Relaxed surfaces of Ni2GaGe3 (R3m)

Miller indices refer to the conventional cell with roughly a = 4.0 Å, c = 19.4 Å. A slab's termination, or an adsorbate's site, needn't be the most stable one. Unless it was free, the lattice is the bulk crystal's, which may come from another functional.

A (0001) slab (2 Ga, 6 Ge and 4 Ni atoms), relaxed in r2SCAN with the first 6 atoms held:
12
Lattice="3.9965 0 0 -1.9982 3.461 0 0 0 25.3248" pbc="T T F"
Ga 1.998 1.154 10.245
Ni 0 2.307 11.091
Ge 0 0 11.82
Ge 0 2.307 13.504
Ni 0 0 14.287
Ge 1.998 1.154 15.176
Ge 0 0 7.068
Ni 1.998 1.154 7.823
Ge 0 2.307 8.632
Ga 0 0 16.804
Ni 1.998 1.154 17.575
Ge 0 2.307 18.27

A (01-12) slab (5 Ga, 15 Ge and 10 Ni atoms), relaxed in r2SCAN with the first 10 atoms held:
30
Lattice="3.9965 0 0 0 6.9109 0 0 0 28.6794" pbc="T T F"
Ge 0 2.294 11.902
Ga 1.998 5.748 11.902
Ge 1.998 3.485 13.548
Ge 0 6.847 13.515
Ni 0 2.261 14.338
Ni 1.998 5.774 14.359
Ge 1.998 1.139 15.165
Ga 0 4.592 15.164
Ge 0 2.329 16.81
Ge 1.998 5.692 16.777
Ge 0 2.269 7.085
Ge 1.998 5.738 7.163
Ni 1.998 1.148 7.845
Ni 0 4.553 7.897
Ge 1.998 3.42 8.62
Ga 0 6.891 8.604
Ge 1.998 1.083 10.247
Ge 0 4.644 10.313
Ni 0 0.023 11.11
Ni 1.998 3.411 11.076
Ni 1.998 1.112 17.573
Ni 0 4.615 17.611
Ga 1.998 3.43 18.435
Ge 0 6.902 18.391
Ge 1.998 1.17 20.107
Ge 0 4.574 20.063
Ni 0 6.874 20.762
Ni 1.998 3.485 20.855
Ga 0 2.283 21.602
Ge 1.998 5.773 21.623

A (01-15) slab (5 Ga, 15 Ge and 10 Ni atoms), relaxed in r2SCAN with the first 12 atoms held:
30
Lattice="3.9965 0 0 1.9982 8.7012 0 0 0 26.2582" pbc="T T F"
Ge 3.996 6.356 10.811
Ni 1.998 5.045 11.191
Ga 3.996 3.647 11.495
Ge 3.996 0.932 12.172
Ni 3.996 8.203 12.446
Ge 1.998 6.852 12.791
Ge 1.998 4.062 13.403
Ni 3.996 2.751 13.783
Ga 1.998 1.353 14.086
Ge 3.996 7.339 14.764
Ni 1.998 5.908 15.038
Ge 3.996 4.558 15.383
Ge 3.999 5.355 7.127
Ni 1.999 3.962 7.461
Ge 3.998 2.606 7.601
Ge 3.998 0.009 8.139
Ni 3.998 7.351 8.537
Ga 2 5.936 8.858
Ge 1.998 3.148 9.632
Ni 3.996 1.751 9.953
Ge 1.999 0.397 10.144
Ge 3.996 1.784 16.049
Ni 1.998 0.472 16.303
Ga 1.997 7.799 16.664
Ge 1.996 5.033 17.402
Ni 3.994 3.596 17.617
Ge 1.995 2.229 18.088
Ge 3.994 8.334 18.614
Ni 1.997 6.971 18.857
Ga 3.994 5.564 19.141

A (01-18) slab (6 Ga, 18 Ge and 12 Ni atoms), relaxed in r2SCAN with the first 12 atoms held:
36
Lattice="3.9965 0 0 0 11.2968 0 0 0 24.0396" pbc="T T F"
Ga 0 1.382 11.025
Ge 0 4.175 10.982
Ge 0 7.031 11.027
Ni 1.998 8.425 11.001
Ni 1.998 2.812 11.051
Ge 0 9.88 11.062
Ge 1.998 1.348 12.977
Ge 1.998 4.204 13.023
Ni 0 5.597 12.997
Ga 1.998 9.851 13.021
Ni 0 11.281 13.047
Ge 1.998 7.053 13.058
Ge 0 9.927 6.911
Ge 0 1.298 6.962
Ge 0 4.238 7.017
Ga 0 6.981 6.984
Ni 1.998 2.715 7.129
Ni 1.998 8.519 7.08
Ge 1.998 6.996 8.912
Ge 1.998 1.367 9.041
Ga 1.998 4.229 8.961
Ge 1.998 9.861 8.988
Ni 0 5.641 9.104
Ni 0 11.226 9.068
Ni 1.998 2.784 14.936
Ni 1.998 8.438 14.985
Ge 0 9.782 15.01
Ge 0 1.422 15.062
Ge 0 4.228 15.119
Ga 0 7.029 15.071
Ni 0 11.225 16.861
Ni 0 5.661 17.014
Ge 1.998 7.078 17.041
Ge 1.998 1.413 17.091
Ga 1.998 4.142 17.057
Ge 1.998 9.791 17.091
